Relaxed structures: Pm-3m Ca3BiN(100) on Pm-3m Ca3SnO(100)

2 cells of Ca3BiN(100) on 2 of Ca3SnO(100), with [001] along [001]; the film is strained by −1.4% and −1.4% in the plane and +0.9% along its normal. The learned potential PET-MAD placed the film on the substrate, for up to three pairs of terminations. DFT then relaxed up to 6 Å on each side of the interface, with the rest of the substrate held and the rest of the film rigid, and the same atoms of each slab alone.

The interface (10 Bi, 60 Ca, 10 N, 10 O and 10 Sn atoms), relaxed in r2SCAN+rVV10:
100
Lattice="0 4.8088 0 -9.6175 0 0 0 0 61.44" pbc="T T F"
O -2.347 2.407 6.53
Ca -2.869 4.805 6.544
Ca -0.239 2.405 6.579
Sn -0.009 0.001 8.658
Ca -6.953 2.404 8.761
Ca -2.686 2.403 8.815
Sn -4.825 0 8.992
Ca -0.005 2.406 11.094
Ca -7.229 0.001 11.181
Ca -2.39 0.001 11.22
O -7.233 2.403 11.169
O -2.388 2.403 11.246
Ca -4.811 2.406 11.309
Sn -4.809 0 13.606
Sn 0 0 13.606
Ca -7.213 2.404 13.606
Ca -2.404 2.404 13.606
Ca -7.213 0 16.011
Ca -2.404 0 16.011
O -7.213 2.404 16.011
Ca -4.809 2.404 16.011
O -2.404 2.404 16.011
Ca 0 2.404 16.011
Sn -4.809 0 18.415
Sn 0 0 18.415
Ca -7.213 2.404 18.415
Ca -2.404 2.404 18.415
Ca -7.213 0 20.82
Ca -2.404 0 20.82
O -7.213 2.404 20.82
Ca -4.809 2.404 20.82
O -2.404 2.404 20.82
Ca 0 2.404 20.82
Sn -4.809 0 23.224
Sn 0 0 23.224
Ca -7.213 2.404 23.224
Ca -2.404 2.404 23.224
Ca -7.211 0.001 25.61
Ca -2.403 0.001 25.628
O -7.212 2.405 25.612
Ca -4.804 2.405 25.619
O -2.403 2.405 25.606
Ca -0.002 2.406 25.619
Sn -9.585 0.002 28.009
Sn -4.834 0.002 28.009
Ca -7.21 2.406 28.004
Ca -2.4 2.406 28.048
Ca -7.207 0.004 30.359
Ca -2.399 0.003 30.361
Ca -4.759 2.407 30.361
Ca -0.038 2.407 30.363
O -7.208 2.407 30.461
N -2.399 2.407 30.461
Ca -2.398 2.408 32.85
Bi -9.582 0.004 32.859
Bi -4.83 0.004 32.859
Ca -7.206 2.409 32.906
Ca -7.205 0.006 35.317
Ca -2.396 0.006 35.302
Ca -9.614 2.41 35.309
N -7.205 2.41 35.297
Ca -4.796 2.41 35.309
N -2.397 2.41 35.309
Bi -9.609 0.006 37.756
Bi -4.801 0.006 37.756
Ca -7.205 2.411 37.756
Ca -2.396 2.411 37.756
Ca -7.205 0.006 40.216
Ca -2.396 0.006 40.216
Ca -9.609 2.411 40.216
N -7.205 2.411 40.216
Ca -4.801 2.411 40.216
N -2.396 2.411 40.216
Bi -9.609 0.006 42.676
Bi -4.801 0.006 42.676
Ca -7.205 2.411 42.676
Ca -2.396 2.411 42.676
Ca -7.205 0.006 45.136
Ca -2.396 0.006 45.136
Ca -9.609 2.411 45.136
N -7.205 2.411 45.136
Ca -4.801 2.411 45.136
N -2.396 2.411 45.136
Bi -9.609 0.006 47.596
Bi -4.801 0.006 47.596
Ca -7.205 2.411 47.596
Ca -2.396 2.411 47.596
Ca -2.404 0.006 50.028
Ca -9.593 2.41 49.973
N -7.192 2.409 50.007
Ca -7.207 0.006 50.071
Ca -4.824 2.409 50.114
N -2.41 2.409 50.065
Bi -0.05 0.005 52.343
Ca -2.237 2.41 52.388
Ca -7.455 2.407 52.539
Bi -4.738 0.003 52.648
Ca -7.75 0 54.925
N -7.178 2.41 54.862
Ca -5.08 2.407 54.861

The strained slab of Pm-3m Ca3BiN(100) alone (10 Bi, 30 Ca and 10 N atoms), relaxed in r2SCAN+rVV10:
50
Lattice="0 4.8088 0 -9.6175 0 0 0 0 38.4" pbc="T T F"
Ca -2.916 0.007 6.958
N -2.348 2.409 7.021
Ca -0.246 2.411 7.072
Bi -9.551 0.006 9.241
Ca -2.652 2.411 9.345
Bi -4.869 0.007 9.52
Ca -7.051 2.411 9.503
Ca -2.406 0.007 11.809
N -7.22 2.411 11.815
N -2.39 2.411 11.846
Ca -0.019 2.411 11.761
Ca -7.208 0.007 11.861
Ca -4.787 2.411 11.905
Bi -9.609 0.007 14.284
Bi -4.801 0.007 14.284
Ca -7.205 2.412 14.284
Ca -2.396 2.412 14.284
Ca -7.205 0.007 16.744
Ca -2.396 0.007 16.744
Ca -9.609 2.412 16.744
N -7.205 2.412 16.744
Ca -4.801 2.412 16.744
N -2.396 2.412 16.744
Bi -9.609 0.007 19.204
Bi -4.801 0.007 19.204
Ca -7.205 2.412 19.204
Ca -2.396 2.412 19.204
Ca -7.205 0.007 21.664
Ca -2.396 0.007 21.664
Ca -9.609 2.412 21.664
N -7.205 2.412 21.664
Ca -4.801 2.412 21.664
N -2.396 2.412 21.664
Bi -9.609 0.007 24.124
Bi -4.801 0.007 24.124
Ca -7.205 2.412 24.124
Ca -2.396 2.412 24.124
Ca -9.593 2.411 26.501
N -7.192 2.41 26.535
Ca -7.207 0.007 26.599
Ca -2.404 0.007 26.556
Ca -4.824 2.41 26.642
N -2.41 2.41 26.593
Bi -0.05 0.006 28.871
Ca -2.237 2.411 28.916
Ca -7.455 2.408 29.067
Bi -4.738 0.004 29.176
N -7.178 2.411 31.389
Ca -5.08 2.408 31.389
Ca -7.75 0.001 31.452

The interface (10 Bi, 60 Ca, 10 N, 10 O and 10 Sn atoms), relaxed in r2SCAN+rVV10:
100
Lattice="0 4.8088 0 -9.6175 0 0 0 0 64" pbc="T T F"
O -2.347 2.407 7.647
Ca -0.239 2.405 7.697
Ca -2.869 4.805 7.661
Sn -0.009 0.001 9.775
Ca -6.953 2.404 9.879
Ca -2.686 2.403 9.933
Sn -4.825 0 10.11
Ca -0.005 2.406 12.212
Ca -7.229 0.001 12.299
Ca -2.39 0.001 12.338
O -7.233 2.403 12.287
Ca -4.811 2.406 12.426
O -2.388 2.403 12.364
Sn -4.809 0 14.724
Sn 0 0 14.724
Ca -7.213 2.404 14.724
Ca -2.404 2.404 14.724
Ca -7.213 0 17.128
Ca -2.404 0 17.128
O -7.213 2.404 17.128
Ca -4.809 2.404 17.128
O -2.404 2.404 17.128
Ca 0 2.404 17.128
Sn -4.809 0 19.533
Sn 0 0 19.533
Ca -7.213 2.404 19.533
Ca -2.404 2.404 19.533
Ca -7.213 0 21.937
Ca -2.404 0 21.937
O -7.213 2.404 21.937
Ca -4.809 2.404 21.937
O -2.404 2.404 21.937
Ca 0 2.404 21.937
Sn -4.809 0 24.341
Sn 0 0 24.341
Ca -7.213 2.404 24.341
Ca -2.404 2.404 24.341
Ca -7.211 0 26.678
Ca -2.403 0 26.735
O -7.212 2.404 26.706
Ca -4.803 2.404 26.76
O -2.402 2.404 26.762
Ca -0.002 2.404 26.76
Sn -9.564 0 29.097
Ca -7.209 2.404 29.134
Sn -4.856 4.808 29.096
Ca -2.4 2.404 29.206
Ca -7.207 0 31.301
O -7.206 2.404 31.584
Ca -4.781 2.404 31.805
Ca -0.011 2.404 31.807
Bi -2.392 0.001 31.935
Ca -7.203 2.405 34.105
N -9.584 2.405 34.225
N -4.822 2.405 34.224
Ca -2.394 2.405 34.251
Ca -4.726 0.001 34.381
Ca -0.062 0.001 34.383
Bi -7.202 0.001 36.718
Ca -9.567 2.405 36.741
Ca -4.838 2.405 36.741
Bi -2.394 0.001 36.77
Ca -9.607 0.001 39.181
Ca -4.798 0.001 39.181
N -9.607 2.405 39.181
Ca -7.203 2.405 39.181
N -4.798 2.405 39.181
Ca -2.394 2.405 39.181
Bi -7.203 0.001 41.641
Bi -2.394 0.001 41.641
Ca -9.607 2.405 41.641
Ca -4.798 2.405 41.641
Ca -9.607 0.001 44.101
Ca -4.798 0.001 44.101
N -9.607 2.405 44.101
Ca -7.203 2.405 44.101
N -4.798 2.405 44.101
Ca -2.394 2.405 44.101
Bi -7.203 0.001 46.561
Bi -2.394 0.001 46.561
Ca -9.607 2.405 46.561
Ca -4.798 2.405 46.561
Ca -9.607 0.001 49.021
Ca -4.798 0.001 49.021
N -9.607 2.405 49.021
Ca -7.203 2.405 49.021
N -4.798 2.405 49.021
Ca -2.394 2.405 49.021
Bi -7.207 4.807 51.439
Bi -2.411 0 51.457
Ca -9.531 2.402 51.489
Ca -4.86 2.404 51.465
Ca -2.342 2.403 53.665
N -0.053 2.401 53.811
Ca -4.931 0 53.864
N -4.655 2.403 54.023
Ca -7.344 2.403 54.149
Ca -9.507 4.806 54.221
Ca -4.987 2.406 56.316
Bi -6.969 4.807 56.363

The strained slab of Pm-3m Ca3BiN(100) alone (10 Bi, 30 Ca and 10 N atoms), relaxed in r2SCAN+rVV10:
50
Lattice="0 4.8088 0 -9.6175 0 0 0 0 38.4" pbc="T T F"
Bi -2.195 0.001 6.935
Ca -0.215 2.405 6.947
Ca -4.679 0.001 9.146
Ca -2.536 2.405 9.142
N -9.458 2.405 9.228
Ca -0.124 0.001 9.436
N -4.86 2.405 9.507
Ca -7.149 2.405 9.628
Bi -7.213 0.001 11.823
Bi -2.385 0.001 11.838
Ca -4.715 2.406 11.828
Ca -0.045 2.406 11.856
Ca -9.603 0.002 14.28
Ca -4.794 0.002 14.28
N -9.603 2.406 14.28
Ca -7.198 2.406 14.28
N -4.794 2.406 14.28
Ca -2.389 2.406 14.28
Bi -7.198 0.002 16.74
Bi -2.389 0.002 16.74
Ca -9.603 2.406 16.74
Ca -4.794 2.406 16.74
Ca -9.603 0.002 19.2
Ca -4.794 0.002 19.2
N -9.603 2.406 19.2
Ca -7.198 2.406 19.2
N -4.794 2.406 19.2
Ca -2.389 2.406 19.2
Bi -7.198 0.002 21.66
Bi -2.389 0.002 21.66
Ca -9.603 2.406 21.66
Ca -4.794 2.406 21.66
Ca -9.603 0.002 24.12
Ca -4.794 0.002 24.12
N -9.603 2.406 24.12
Ca -7.198 2.406 24.12
N -4.794 2.406 24.12
Ca -2.389 2.406 24.12
Bi -7.202 0 26.538
Bi -2.406 0.001 26.557
Ca -9.527 2.403 26.588
Ca -4.855 2.405 26.564
Ca -2.338 2.404 28.765
N -0.049 2.402 28.91
Ca -4.926 0.001 28.963
N -4.651 2.404 29.122
Ca -7.34 2.404 29.248
Ca -9.503 4.807 29.32
Ca -4.983 2.407 31.415
Bi -6.965 4.808 31.462
